Relaxed crystal structures

NiZr4Te8 (P-3m1), relaxed in r2SCAN:
{"group": "P-3m1", "cell": {"a": 7.967, "c": 6.627}, "sites": [["Zr", "1a", 0, 0, 0], ["Zr", "3e", 0.5, 0, 0], ["Ni", "1b", 0, 0, 0.5], ["Te", "6i", 0.166, 0.834, 0.2714], ["Te", "2d", "1/3", "2/3", 0.7358]]}
